Relaxed structures from a DFT study of gaseous PH2(CF3); name: (trifluoromethyl)phosphine

They can include metastable forms and fragments. An ion may have rearranged or come apart. Learned potentials proposed many of the starting structures.

The neutral form of PH2(CF3) (1 C, 3 F, 2 H and 1 P atoms, singlet), relaxed in ωB97X-D3(BJ):
7
pbc="F F F"
P -1.233 0.029 -0.373
H -1.479 -0.778 0.761
H -1.305 1.244 0.346
F 1.053 -1.319 -0.577
C 0.633 -0.095 -0.2
F 1.097 0.114 1.045
F 1.233 0.805 -1.003

The cation of PH2(CF3) (1 C, 3 F, 2 H and 1 P atoms, charge +1, doublet), relaxed in ωB97X-D3(BJ):
7
pbc="F F F"
P -1.084 0.024 -0.34
H -1.759 -0.961 0.401
H -1.571 1.308 -0.042
F 1.219 -1.281 -0.399
C 0.81 -0.08 -0.064
F 0.994 0.14 1.228
F 1.392 0.85 -0.785

The anion of PH2(CF3) (1 C, 3 F, 2 H and 1 P atoms, charge -1, doublet), relaxed in ωB97X-D3(BJ):
7
pbc="F F F"
P -1.731 0.08 -0.34
H -1.649 -0.781 0.784
H -1.492 1.252 0.423
F 1.246 -1.334 -0.626
C 0.777 -0.098 -0.209
F 1.417 0.089 1.014
F 1.431 0.793 -1.046
